Relaxed structures from a DFT study of interstitial O in amorphous In-Ga oxide (In:Ga = 2:1)

They can include metastable forms and reference structures, such as a clean host or a free molecule. Learned potentials proposed many of the starting structures, and made any amorphous part.

A periodic cell (Ga24In48O108), relaxed in r2SCAN:
180
Lattice="13.2038 0 0 0 13.2038 0 0 0 13.2038" pbc="T T T"
O 12.082 0.5 0.001
In 3.847 5.218 0.125
O 0.292 5.806 0.114
O 10.963 3.148 0.175
In 7.247 5.514 0.188
O 8.992 0.715 0.488
In 5.403 2.323 0.59
O 3.021 10.34 0.686
Ga 4.865 10.735 0.674
In 12.577 10.214 0.826
O 3.173 3.142 0.853
O 8.46 3.946 0.877
O 5.645 4.357 0.933
Ga 12.302 2.07 1.011
In 10.231 7.643 1.025
In 10.553 12.67 1.044
Ga 2.062 11.868 1.17
Ga 2.929 8.577 1.281
O 11.127 5.782 1.409
O 12.075 8.346 1.444
O 6.442 0.623 1.478
In 13.166 6.655 1.936
O 7.622 9.426 1.862
O 2.691 0.189 1.997
O 6.644 6.57 1.991
In 10.039 4.079 2.205
O 11.203 10.982 2.238
O 0.759 11.116 2.245
O 3.616 5.274 2.262
O 1.451 8.179 2.352
O 11.918 0.659 2.477
O 5.067 11.176 2.467
O 12.006 3.205 2.64
O 9.03 12.367 2.63
O 4.7 2.129 2.689
Ga 3.221 3.367 2.709
In 8.07 0.928 2.768
Ga 5.535 5.311 2.8
Ga 7.616 7.824 2.849
O 4.022 8.442 2.769
In 4.855 0.002 2.871
In 9.245 10.359 2.868
O 9.505 8.061 3.016
O 1.607 2.536 3.292
O 9.502 2.284 3.388
O 9.067 5.394 3.507
O 0.969 5.711 3.49
In 2.881 6.771 3.623
In 12.492 12.108 3.612
Ga 2.114 0.826 3.725
O 6.628 4.125 3.7
Ga 11.182 1.667 3.893
In 1.158 9.509 3.953
In 5.048 9.774 4.091
O 6.424 0.645 4.248
In 0.18 3.867 4.201
O 4.767 6.2 4.294
O 3.774 3.607 4.512
O 6.866 8.275 4.479
O 3.599 0.169 4.627
In 10.366 6.618 4.617
In 5.627 2.59 4.707
O 0.869 13.146 4.746
O 12.085 7.882 4.779
O 12.776 10.448 4.833
Ga 8.003 4.626 4.912
O 2.852 10.365 4.917
O 9.758 10.417 4.893
O 11.265 13.199 4.984
O 6.575 10.98 5.095
O 11.99 5.23 5.203
O 1.878 7.863 5.225
O 12.138 2.476 5.324
Ga 11.295 9.4 5.494
Ga 5.633 6.976 5.671
Ga 6.842 12.704 5.678
O 8.47 0.354 5.931
O 7.483 3.063 5.923
In 0.257 6.604 5.917
O 4.784 8.603 5.918
In 7.926 9.486 5.901
O 9.463 5.161 6.008
O 1.298 4.53 6.076
O 7.076 5.904 6.125
O 9.668 8.053 6.144
In 2.554 12.178 6.149
In 10.009 12.175 6.338
In 3.358 4.217 6.375
Ga 3.064 9.008 6.436
In 12.753 0.691 6.453
In 11.032 3.982 6.746
O 4.946 2.814 6.846
O 4.621 5.786 6.988
Ga 8.348 1.872 7.142
O 11.261 10.238 7.151
O 8.508 11.042 7.285
O 5.975 13.061 7.295
O 0.785 12.34 7.434
O 3.079 0.548 7.489
O 10.129 2.282 7.494
In 8.781 6.62 7.527
O 3.176 10.583 7.492
Ga 4.743 1.172 7.73
In 6.275 4.453 7.671
O 0.613 1.908 7.773
Ga 0.91 3.701 7.792
O 2.603 7.882 7.833
O 7.655 8.489 7.836
O 13.08 7.197 7.879
O 11.335 12.955 7.858
O 12.536 4.429 8.141
O 2.586 4.175 8.462
O 10.11 5.145 8.45
In 9.707 9.537 8.452
In 12.581 11.234 8.549
O 7.518 3.068 8.584
O 8.346 0.593 8.678
In 3.749 6.373 8.797
In 7.267 11.946 8.823
O 7.42 5.811 8.948
In 1.579 0.457 9.025
Ga 1.148 8.004 9.027
O 5.736 10.44 9.121
Ga 3.905 10.624 9.154
In 10.406 1.147 9.288
In 11.788 6.054 9.294
O 10.06 7.66 9.329
O 4.935 1.652 9.534
Ga 6.795 8.899 9.451
O 0.643 9.729 9.521
O 5.015 4.772 9.594
O 5.32 7.609 9.747
In 8.858 4.439 9.908
O 11.142 10.337 9.867
O 8.304 10.361 9.873
O 3.141 12.261 9.928
In 7.15 1.724 10.142
In 3.607 3.244 10.254
O 2.438 7.114 10.259
O 0.202 12.358 10.334
O 12.162 1.563 10.474
O 1.833 1.988 10.546
Ga 6.244 5.983 10.51
O 13.014 7.227 10.537
O 9.249 2.518 10.634
O 3.346 9.8 10.714
O 6.651 12.894 10.674
O 10.269 12.939 10.848
O 12.958 4.493 10.941
O 7.607 8.033 10.963
Ga 0.184 2.716 11.138
Ga 9.406 7.424 11.129
In 12.289 9.085 11.074
In 4.597 13.17 11.093
O 10.301 5.742 11.233
In 1.69 11.034 11.203
In 9.72 10.982 11.342
O 7.462 4.852 11.412
Ga 12.031 13.101 11.472
O 2.838 4.592 11.639
In 1.285 5.982 11.558
In 4.172 8.089 11.579
O 4.147 1.71 12.12
O 10.434 8.669 12.114
O 5.372 6.362 12.18
O 6.949 1.881 12.26
O 0.562 9.73 12.408
In 11.692 4.966 12.642
In 9.009 2.531 12.692
O 11.377 11.322 12.66
O 1.894 12.629 12.713
O 8.234 11.037 12.814
In 7.445 9.072 12.939
O 5.167 12.235 12.905
In 7.236 12.909 12.872
O 0.489 2.573 13.028
O 5.4 9.239 12.975
In 2.279 1.527 13.082
O 8.525 7.217 13.187
O 2.946 7.3 13.163

A periodic cell (Ga24In48O109), relaxed in r2SCAN:
181
Lattice="13.2038 0 0 0 13.2038 0 0 0 13.2038" pbc="T T T"
O 9.182 0.613 0.094
In 3.866 5.247 0.129
O 0.283 5.841 0.124
O 11.025 3.082 0.187
In 7.271 5.56 0.191
In 5.472 2.358 0.619
O 2.986 10.384 0.672
Ga 4.83 10.769 0.708
O 3.189 3.195 0.846
O 8.548 4.021 0.828
In 12.602 10.329 0.815
O 0.095 12.504 0.792
O 5.678 4.395 0.95
In 10.275 7.702 1.026
Ga 1.965 11.958 1.049
Ga 12.402 2.178 1.103
In 10.482 12.679 1.109
Ga 2.92 8.624 1.282
O 11.135 5.813 1.426
O 12.127 8.414 1.391
O 6.61 0.745 1.587
O 2.677 0.239 1.922
In 13.176 6.693 1.949
O 7.601 9.442 1.904
O 6.667 6.592 2
In 10.036 4.123 2.238
O 11.175 11.013 2.25
O 11.788 0.759 2.302
O 3.626 5.302 2.263
O 1.493 8.137 2.378
O 0.883 10.987 2.379
O 5.078 11.202 2.495
O 8.927 12.406 2.576
O 4.684 2.148 2.69
O 12.011 3.267 2.7
Ga 3.203 3.401 2.695
In 4.849 0.029 2.815
Ga 5.547 5.334 2.797
O 4.047 8.471 2.751
Ga 7.643 7.829 2.875
In 9.209 10.389 2.889
O 9.531 8.092 3.014
In 8.031 0.917 3.17
O 1.572 2.562 3.236
O 9.504 2.329 3.425
O 9.04 5.428 3.524
O 0.962 5.735 3.527
In 12.553 12.105 3.545
Ga 2.103 0.844 3.648
In 2.892 6.8 3.617
O 6.611 4.129 3.715
Ga 11.191 1.705 3.878
In 1.179 9.531 3.959
In 5.039 9.79 4.098
In 0.204 3.894 4.248
O 4.774 6.211 4.296
O 6.289 0.629 4.361
O 3.708 3.618 4.52
O 6.896 8.26 4.51
O 3.555 0.164 4.565
In 10.364 6.632 4.633
O 0.825 0.006 4.668
In 5.564 2.622 4.725
O 12.083 7.898 4.766
O 12.775 10.476 4.85
O 11.26 0.008 4.867
Ga 7.989 4.625 4.932
O 2.889 10.369 4.927
O 9.749 10.442 4.897
O 6.575 10.971 5.112
O 11.985 5.247 5.235
O 1.89 7.885 5.233
O 12.146 2.48 5.33
Ga 11.309 9.428 5.478
Ga 5.643 6.984 5.672
O 8.446 0.36 5.835
Ga 6.794 12.67 5.759
O 7.488 3.028 5.888
In 0.263 6.631 5.904
O 4.803 8.61 5.926
In 7.93 9.496 5.928
O 9.456 5.159 6.017
O 1.281 4.529 6.114
O 9.672 8.061 6.146
In 2.587 12.194 6.12
O 7.066 5.891 6.15
In 10.012 12.2 6.301
In 12.777 0.695 6.411
In 3.341 4.236 6.399
Ga 3.082 9.024 6.438
In 11.031 3.995 6.762
O 4.946 2.846 6.852
O 4.608 5.803 6.998
Ga 8.327 1.886 7.147
O 11.254 10.247 7.146
O 8.505 11.09 7.289
O 3.07 0.621 7.42
O 0.812 12.351 7.38
O 5.953 13.066 7.354
O 10.112 2.289 7.483
In 8.788 6.632 7.534
O 3.203 10.607 7.476
In 6.251 4.481 7.71
Ga 4.735 1.205 7.759
O 0.569 1.903 7.817
Ga 0.901 3.696 7.832
O 2.618 7.896 7.831
O 11.354 12.983 7.79
O 13.093 7.178 7.881
O 7.688 8.504 7.855
O 12.516 4.4 8.187
O 2.582 4.168 8.485
O 10.107 5.166 8.462
In 9.721 9.563 8.463
In 12.602 11.241 8.501
O 7.497 3.081 8.588
O 8.33 0.614 8.663
In 3.758 6.403 8.815
In 7.269 11.97 8.879
In 1.627 0.474 8.999
O 7.424 5.838 8.96
Ga 1.159 8.008 9.013
O 5.774 10.437 9.092
Ga 3.957 10.665 9.121
In 10.42 1.181 9.276
In 11.793 6.053 9.313
O 10.084 7.686 9.352
O 4.922 1.693 9.541
Ga 6.815 8.908 9.464
O 0.661 9.736 9.483
O 5.018 4.81 9.615
O 5.33 7.635 9.761
O 3.21 12.303 9.834
In 8.846 4.455 9.911
O 8.316 10.372 9.884
O 11.171 10.365 9.867
In 7.104 1.728 10.162
In 3.627 3.261 10.287
O 2.444 7.146 10.268
O 0.254 12.367 10.263
Ga 6.254 6.023 10.528
O 13.029 7.233 10.536
O 12.112 1.565 10.648
O 1.825 2.001 10.585
O 9.248 2.535 10.612
O 3.397 9.844 10.689
O 6.587 12.913 10.715
O 10.342 12.879 10.69
O 12.956 4.51 10.957
O 7.615 8.044 10.98
In 12.309 9.089 11.038
In 1.747 11.065 11.145
Ga 0.183 2.736 11.179
Ga 9.424 7.458 11.15
O 10.313 5.767 11.259
In 4.501 13.139 11.254
O 7.465 4.882 11.423
In 9.712 10.998 11.352
Ga 12.057 12.996 11.414
O 2.848 4.63 11.643
In 1.293 6.008 11.576
In 4.175 8.126 11.587
O 4.214 1.811 12.12
O 10.454 8.738 12.111
O 5.388 6.404 12.203
O 6.988 1.92 12.293
O 0.53 9.848 12.352
O 2.409 12.678 12.512
In 9.036 2.56 12.678
In 11.696 4.965 12.667
O 11.312 11.507 12.676
O 8.241 11.028 12.836
In 7.285 12.943 12.94
In 2.306 1.592 13.044
In 7.429 9.092 12.972
O 5.387 9.297 12.976
O 12.876 0.374 13.093
O 0.52 2.715 13.088
O 5.249 12.317 13.058
O 2.944 7.339 13.159
O 8.557 7.266 13.202

A periodic cell (Ga24In48O109), relaxed in HSE06:
181
Lattice="13.2038 0 0 0 13.2038 0 0 0 13.2038" pbc="T T T"
O 8.553 7.285 0.011
O 9.148 0.627 0.149
In 3.877 5.25 0.134
O 0.274 5.86 0.078
O 11.045 3.076 0.154
In 7.284 5.563 0.193
In 5.466 2.365 0.618
O 2.987 10.39 0.693
Ga 4.826 10.779 0.714
O 8.581 4.035 0.804
In 12.581 10.319 0.81
O 0.066 12.497 0.772
O 3.21 3.193 0.869
O 5.691 4.396 0.945
In 10.274 7.677 1.033
Ga 12.389 2.162 1.095
Ga 1.941 11.955 1.055
In 10.475 12.669 1.103
Ga 2.93 8.63 1.293
O 11.145 5.799 1.399
O 12.117 8.405 1.389
O 6.572 0.731 1.557
O 2.653 0.24 1.93
In 13.192 6.692 1.905
O 7.636 9.458 1.896
O 6.691 6.584 2.011
In 10.048 4.117 2.229
O 11.778 0.747 2.293
O 3.64 5.306 2.264
O 11.172 11.012 2.25
O 1.494 8.136 2.375
O 0.866 10.982 2.37
O 5.072 11.217 2.504
O 8.93 12.388 2.574
O 4.696 2.14 2.704
O 12.006 3.251 2.687
Ga 3.224 3.402 2.718
In 4.842 0.034 2.846
Ga 5.553 5.345 2.805
O 4.03 8.493 2.779
Ga 7.639 7.855 2.867
In 9.23 10.383 2.899
O 9.526 8.072 3.012
In 8.02 0.909 3.071
O 1.599 2.576 3.283
O 9.494 2.295 3.376
O 0.949 5.726 3.487
In 12.544 12.091 3.546
O 9.09 5.384 3.552
In 2.88 6.798 3.61
Ga 2.09 0.842 3.659
O 6.618 4.148 3.728
Ga 11.175 1.685 3.867
In 1.194 9.534 3.949
In 5.047 9.796 4.107
In 0.185 3.897 4.24
O 6.326 0.643 4.346
O 4.767 6.235 4.283
O 3.756 3.635 4.53
O 6.892 8.29 4.5
O 3.536 0.145 4.571
O 0.801 0.007 4.657
In 5.598 2.634 4.731
In 10.354 6.632 4.659
O 12.052 7.884 4.811
O 12.775 10.452 4.823
Ga 7.998 4.632 4.948
O 2.872 10.369 4.949
O 9.749 10.438 4.902
O 11.256 13.197 4.866
O 6.566 10.983 5.135
O 11.987 5.241 5.246
O 1.879 7.874 5.221
O 12.122 2.473 5.313
Ga 11.31 9.434 5.484
Ga 5.633 6.982 5.667
Ga 6.809 12.688 5.758
O 8.452 0.365 5.892
O 7.499 3.041 5.904
In 0.257 6.629 5.898
O 4.8 8.609 5.92
In 7.924 9.503 5.936
O 9.454 5.178 6.044
O 1.289 4.524 6.096
In 2.594 12.187 6.144
O 7.056 5.897 6.152
O 9.637 8.063 6.152
In 10.01 12.203 6.307
In 12.769 0.691 6.399
In 3.343 4.227 6.402
Ga 3.084 9.03 6.436
In 11.021 4.003 6.772
O 4.953 2.844 6.851
O 4.601 5.797 6.997
Ga 8.332 1.892 7.167
O 11.258 10.247 7.151
O 8.512 11.089 7.288
O 3.086 0.596 7.443
O 0.81 12.35 7.377
O 5.967 13.087 7.355
O 10.11 2.31 7.518
In 8.774 6.646 7.547
O 3.226 10.607 7.485
In 6.248 4.485 7.713
Ga 4.74 1.213 7.771
O 0.577 1.894 7.781
Ga 0.891 3.689 7.806
O 2.623 7.907 7.828
O 11.354 12.985 7.782
O 13.107 7.169 7.87
O 7.678 8.517 7.864
O 12.515 4.409 8.176
O 2.572 4.138 8.461
O 10.101 5.181 8.475
In 9.723 9.575 8.462
In 12.606 11.238 8.5
O 7.484 3.087 8.6
O 8.332 0.626 8.692
In 3.785 6.444 8.805
In 7.274 11.983 8.877
In 1.621 0.475 8.989
O 7.416 5.835 8.957
Ga 1.163 7.999 9.007
O 5.78 10.454 9.124
Ga 3.961 10.664 9.139
In 10.418 1.18 9.289
In 11.787 6.075 9.279
O 10.076 7.7 9.338
O 4.912 1.719 9.55
Ga 6.827 8.926 9.475
O 0.651 9.721 9.475
O 5 4.828 9.605
O 5.338 7.645 9.782
In 8.845 4.464 9.915
O 8.333 10.401 9.867
O 11.18 10.363 9.867
O 3.21 12.295 9.858
In 7.1 1.742 10.166
O 2.434 7.114 10.248
In 3.6 3.274 10.262
O 0.261 12.354 10.256
O 1.829 1.998 10.549
Ga 6.239 6.014 10.528
O 13.02 7.218 10.518
O 12.124 1.545 10.637
O 9.248 2.552 10.62
O 3.379 9.824 10.69
O 6.575 12.938 10.701
O 10.346 12.881 10.702
O 12.969 4.469 10.97
O 7.637 8.089 10.99
In 12.315 9.077 11.026
Ga 9.433 7.471 11.143
Ga 0.198 2.699 11.194
In 1.748 11.065 11.153
In 4.501 13.151 11.248
O 10.313 5.777 11.253
In 9.718 10.995 11.343
O 7.474 4.914 11.42
Ga 12.064 12.982 11.403
In 1.286 5.96 11.532
In 4.187 8.132 11.608
O 2.862 4.618 11.658
O 4.209 1.79 12.145
O 10.473 8.725 12.103
O 5.385 6.401 12.202
O 6.991 1.929 12.287
O 0.504 9.873 12.341
O 2.385 12.674 12.53
In 11.69 4.966 12.642
In 9.043 2.551 12.677
O 11.281 11.491 12.689
O 8.225 11.041 12.794
In 7.271 12.946 12.907
In 7.436 9.111 12.971
O 5.396 9.299 12.997
O 5.255 12.291 13.018
O 12.826 0.333 13.1
In 2.336 1.574 13.099
O 0.542 2.648 13.099
O 2.977 7.349 13.176

A periodic cell (Ga24In48O108), relaxed in HSE06:
180
Lattice="13.2038 0 0 0 13.2038 0 0 0 13.2038" pbc="T T T"
O 8.519 7.236 0
O 10.977 3.146 0.149
In 3.856 5.218 0.13
O 0.274 5.844 0.061
In 7.254 5.52 0.188
O 8.99 0.698 0.456
In 5.408 2.326 0.599
O 3.034 10.339 0.715
Ga 4.873 10.74 0.687
O 8.495 3.97 0.844
In 12.547 10.199 0.824
O 3.172 3.151 0.878
O 5.655 4.356 0.925
Ga 12.295 2.057 0.991
In 10.235 7.615 1.031
In 10.545 12.663 1.04
Ga 2.046 11.85 1.172
Ga 2.942 8.578 1.3
O 11.139 5.765 1.384
O 6.443 0.628 1.484
O 12.067 8.336 1.461
In 13.182 6.65 1.895
O 7.654 9.439 1.859
O 2.666 0.185 1.994
O 6.665 6.562 2.004
In 10.052 4.068 2.192
O 11.197 10.982 2.243
O 0.742 11.098 2.233
O 3.634 5.278 2.264
O 1.456 8.172 2.358
O 11.922 0.638 2.465
O 5.069 11.185 2.483
O 12.007 3.182 2.624
O 9.015 12.348 2.599
O 4.702 2.118 2.698
Ga 3.233 3.369 2.729
In 8.065 0.898 2.77
Ga 5.539 5.322 2.808
Ga 7.615 7.845 2.842
O 4.012 8.453 2.798
In 4.858 0.006 2.889
In 9.264 10.352 2.876
O 9.501 8.037 3.014
O 9.507 2.247 3.338
O 1.627 2.54 3.332
O 0.963 5.689 3.44
O 9.116 5.344 3.534
In 2.87 6.763 3.62
In 12.489 12.094 3.607
Ga 2.104 0.815 3.729
O 6.629 4.141 3.713
Ga 11.184 1.651 3.872
In 1.152 9.488 3.961
In 5.06 9.772 4.099
In 0.166 3.867 4.19
O 6.424 0.649 4.261
O 4.757 6.213 4.289
O 3.806 3.614 4.523
O 6.866 8.3 4.472
O 3.578 0.132 4.617
In 10.358 6.617 4.635
In 5.647 2.603 4.71
O 0.855 13.137 4.742
O 12.057 7.869 4.825
O 12.763 10.424 4.805
Ga 8.009 4.631 4.926
O 2.815 10.351 4.946
O 9.749 10.414 4.897
O 11.264 13.183 4.976
O 6.56 10.985 5.125
O 11.993 5.222 5.205
O 1.864 7.836 5.217
O 12.121 2.469 5.305
Ga 11.285 9.403 5.504
Ga 5.623 6.973 5.667
Ga 6.836 12.709 5.698
O 7.493 3.066 5.924
In 0.247 6.595 5.917
O 4.78 8.601 5.912
In 7.922 9.493 5.912
O 8.465 0.354 5.952
O 9.461 5.183 6.032
O 1.304 4.527 6.057
O 7.065 5.906 6.128
O 9.639 8.057 6.146
In 2.552 12.169 6.162
In 10.005 12.181 6.34
In 12.749 0.683 6.436
In 3.358 4.217 6.377
Ga 3.066 9.02 6.437
In 11.022 3.989 6.748
O 4.952 2.819 6.85
O 4.612 5.786 6.989
Ga 8.344 1.879 7.156
O 11.256 10.244 7.158
O 8.509 11.051 7.284
O 5.984 13.085 7.315
O 0.782 12.337 7.437
O 3.092 0.532 7.495
O 10.118 2.303 7.511
In 8.771 6.634 7.539
O 3.204 10.591 7.501
Ga 4.743 1.186 7.749
O 0.616 1.898 7.736
In 6.267 4.462 7.679
Ga 0.899 3.691 7.763
O 2.606 7.9 7.832
O 7.655 8.504 7.848
O 11.335 12.963 7.843
O 13.092 7.189 7.869
O 12.533 4.436 8.123
O 2.572 4.157 8.434
O 10.104 5.156 8.462
In 9.707 9.551 8.456
O 7.497 3.072 8.591
In 12.575 11.241 8.556
O 8.347 0.607 8.694
In 3.773 6.422 8.788
In 7.273 11.96 8.831
O 7.413 5.811 8.944
In 1.583 0.46 9.006
Ga 1.147 8.002 9.022
O 5.746 10.453 9.148
Ga 3.915 10.632 9.171
In 10.406 1.157 9.285
In 11.783 6.07 9.26
O 10.056 7.672 9.316
Ga 6.808 8.917 9.463
O 0.633 9.723 9.515
O 4.915 1.681 9.553
O 4.994 4.797 9.582
O 5.33 7.623 9.77
In 8.853 4.447 9.912
O 11.15 10.329 9.875
O 8.325 10.392 9.861
O 3.151 12.262 9.947
In 7.145 1.735 10.149
In 3.578 3.269 10.22
O 2.433 7.094 10.243
O 0.209 12.361 10.328
O 12.166 1.568 10.465
O 1.839 1.997 10.491
Ga 6.229 5.979 10.511
O 13.011 7.213 10.51
O 9.238 2.531 10.639
O 3.334 9.79 10.716
O 6.633 12.92 10.665
O 10.296 12.93 10.815
O 12.972 4.464 10.948
O 7.634 8.076 10.971
Ga 0.209 2.692 11.142
Ga 9.42 7.434 11.121
In 12.295 9.066 11.063
In 4.591 13.184 11.109
O 10.299 5.747 11.224
In 1.685 11.038 11.2
In 9.729 10.996 11.335
O 7.466 4.885 11.408
In 1.282 5.943 11.515
Ga 12.037 13.118 11.456
O 2.852 4.585 11.648
In 4.181 8.099 11.601
O 10.468 8.636 12.118
O 4.135 1.677 12.176
O 5.367 6.362 12.18
O 6.949 1.888 12.262
O 0.53 9.761 12.397
In 11.686 4.966 12.616
In 9.014 2.522 12.694
O 11.334 11.312 12.691
O 1.892 12.615 12.722
O 8.218 11.044 12.772
In 7.457 9.088 12.94
O 5.187 12.219 12.897
In 7.23 12.914 12.867
O 0.511 2.516 13.025
O 5.414 9.244 12.992
O 12.053 0.495 13.19
In 2.3 1.5 13.162
O 2.977 7.31 13.182

A periodic cell (Ga24In48O109, charge -1, net moment 1 μB), relaxed in r2SCAN:
181
Lattice="13.2038 0 0 0 13.2038 0 0 0 13.2038" pbc="T T T"
In 2.138 1.568 0.028
In 3.838 5.214 0.119
O 0.305 5.772 0.117
In 7.23 5.49 0.175
O 10.968 3.069 0.263
O 8.958 0.695 0.456
In 5.347 2.297 0.603
O 3.048 10.303 0.661
Ga 4.892 10.7 0.691
In 12.573 10.208 0.829
O 3.124 3.199 0.893
O 8.464 3.947 0.87
O 5.631 4.338 0.925
In 10.237 7.601 0.998
In 10.497 12.62 0.984
Ga 12.407 1.968 1.068
Ga 2.097 11.838 1.117
Ga 2.917 8.557 1.266
O 11.144 5.747 1.401
O 12.075 8.325 1.41
O 6.426 0.621 1.485
O 7.666 9.37 1.816
O 0.856 1.282 1.859
In 13.166 6.646 1.927
O 6.657 6.557 1.978
O 2.987 13.174 1.986
In 10.045 4.054 2.204
O 11.185 10.96 2.234
O 0.764 11.138 2.208
O 3.637 5.325 2.257
O 1.435 8.189 2.341
O 11.572 0.611 2.462
O 5.196 11.109 2.469
O 8.905 12.289 2.538
In 8.076 0.906 2.747
O 4.698 2.136 2.708
O 11.979 3.17 2.722
Ga 3.273 3.417 2.73
Ga 5.54 5.329 2.809
Ga 7.642 7.798 2.837
O 4.008 8.439 2.753
In 9.248 10.321 2.859
In 4.902 13.149 2.912
O 9.53 8.033 3.008
Ga 2.049 0.745 3.503
O 9.405 2.322 3.452
O 1.725 2.609 3.473
O 9.078 5.388 3.507
O 0.963 5.715 3.491
In 2.877 6.787 3.631
In 12.443 12.154 3.552
O 6.63 4.135 3.701
Ga 11.097 1.688 3.914
In 1.161 9.55 3.925
In 5.077 9.739 4.08
In 0.139 3.882 4.224
O 6.435 0.638 4.269
O 4.789 6.263 4.276
O 3.848 3.726 4.506
O 6.884 8.29 4.456
O 3.54 0.202 4.584
In 10.367 6.618 4.625
In 5.63 2.586 4.699
O 0.833 13.146 4.652
O 12.083 7.893 4.782
O 12.757 10.477 4.779
Ga 8.009 4.617 4.905
O 2.863 10.371 4.892
O 9.748 10.413 4.889
O 11.242 13.199 5.002
O 6.565 10.977 5.133
O 11.986 5.252 5.234
O 1.87 7.89 5.215
O 12.084 2.483 5.347
Ga 11.308 9.425 5.467
Ga 5.635 6.976 5.69
Ga 6.843 12.697 5.701
O 7.457 3.074 5.945
In 0.26 6.626 5.918
O 4.792 8.609 5.922
In 7.93 9.483 5.905
O 8.466 0.351 5.957
O 9.459 5.145 6.014
O 1.296 4.545 6.06
O 7.084 5.91 6.12
O 9.661 8.043 6.149
In 2.558 12.212 6.081
In 12.758 0.679 6.404
In 3.351 4.216 6.379
Ga 3.065 9.033 6.425
In 10.008 12.169 6.356
O 4.928 2.807 6.845
In 11.022 3.968 6.758
O 4.624 5.79 6.979
O 11.266 10.231 7.14
Ga 8.318 1.865 7.161
O 8.513 11.034 7.299
O 5.983 13.075 7.317
O 0.784 12.334 7.38
O 3.1 0.529 7.471
O 10.09 2.284 7.511
In 8.793 6.608 7.535
O 3.179 10.613 7.465
O 0.654 1.901 7.673
In 6.276 4.445 7.658
Ga 4.743 1.176 7.752
Ga 0.914 3.695 7.764
O 2.598 7.904 7.824
O 7.653 8.476 7.832
O 13.092 7.161 7.895
O 11.34 12.956 7.857
O 12.531 4.379 8.147
O 2.576 4.222 8.439
In 9.71 9.514 8.448
O 10.119 5.13 8.463
In 12.581 11.243 8.532
O 7.489 3.045 8.597
O 8.332 0.576 8.706
In 3.734 6.377 8.783
In 7.248 11.936 8.839
O 7.422 5.791 8.938
In 1.588 0.454 8.964
Ga 1.14 8.015 9.029
O 5.73 10.421 9.099
Ga 3.9 10.638 9.134
In 10.383 1.136 9.278
In 11.815 6.001 9.336
O 10.058 7.635 9.328
Ga 6.792 8.886 9.442
O 0.639 9.748 9.505
O 4.907 1.662 9.561
O 5.005 4.774 9.579
O 5.317 7.602 9.735
In 8.857 4.419 9.911
O 8.296 10.346 9.87
O 11.134 10.338 9.851
O 3.134 12.267 9.912
In 7.117 1.713 10.163
In 3.585 3.259 10.25
O 2.441 7.128 10.249
O 0.203 12.382 10.3
O 12.146 1.598 10.404
O 1.812 2.051 10.364
Ga 6.237 5.977 10.498
O 13.023 7.264 10.533
O 9.228 2.501 10.649
O 3.341 9.805 10.692
O 6.589 12.891 10.675
O 12.941 4.562 10.867
O 7.609 8.001 10.942
O 10.299 12.944 10.858
Ga 0.196 2.768 10.999
Ga 9.413 7.373 11.129
In 12.271 9.102 11.084
In 1.683 11.048 11.182
In 4.526 13.188 11.151
O 10.318 5.691 11.252
In 9.713 10.991 11.322
O 7.448 4.837 11.398
Ga 12.067 13.172 11.436
O 2.827 4.613 11.625
In 1.284 6.019 11.565
In 4.171 8.095 11.565
O 10.427 8.629 12.102
O 4.02 1.704 12.181
O 5.364 6.356 12.169
O 6.904 1.88 12.271
O 0.561 9.746 12.398
In 9.004 2.521 12.704
In 11.736 4.846 12.664
O 11.324 11.244 12.674
O 1.898 12.635 12.684
O 0.402 2.66 12.837
O 8.211 11.029 12.776
In 7.463 9.047 12.906
O 5.162 12.198 12.907
In 7.2 12.893 12.875
O 5.417 9.218 12.954
O 2.926 7.292 13.137
O 12.128 0.424 13.199
O 8.529 7.176 13.159
